Relaxed structures from a DFT study of gaseous RhCp(CO); name: carbonyl(cyclopentadienyl)rhodium

They can include metastable forms and fragments. An ion may have rearranged or come apart. Learned potentials proposed many of the starting structures.

The cation of RhCp(CO) (6 C, 5 H, 1 O and 1 Rh atoms, charge +1, doublet), relaxed in ωB97X-D3(BJ):
13
pbc="F F F"
Rh -0.273 -1.171 0.018
C 1.229 0.24 -0.88
C -0.082 0.777 -0.859
C -0.499 0.894 0.542
C 0.565 0.428 1.354
C 1.579 -0.071 0.474
H 1.821 0.016 -1.768
H -0.661 1.104 -1.724
H -1.439 1.324 0.891
H 0.569 0.372 2.443
H 2.508 -0.55 0.791
C -2.122 -1.601 -0.49
O -3.196 -1.762 -0.792

The anion of RhCp(CO) (6 C, 5 H, 1 O and 1 Rh atoms, charge -1, doublet), relaxed in ωB97X-D3(BJ):
13
pbc="F F F"
Rh -0.638 -1.007 -0.392
C 0.219 0.501 1.207
C 1.335 -0.202 0.67
C 1.403 0.106 -0.722
C 0.375 1.049 -1.034
C -0.37 1.276 0.156
H -0.115 0.475 2.245
H 2.004 -0.868 1.218
H 2.15 -0.275 -1.422
H 0.189 1.501 -2.009
H -1.232 1.937 0.257
C -2.161 -1.945 -0.165
O -3.158 -2.548 -0.008
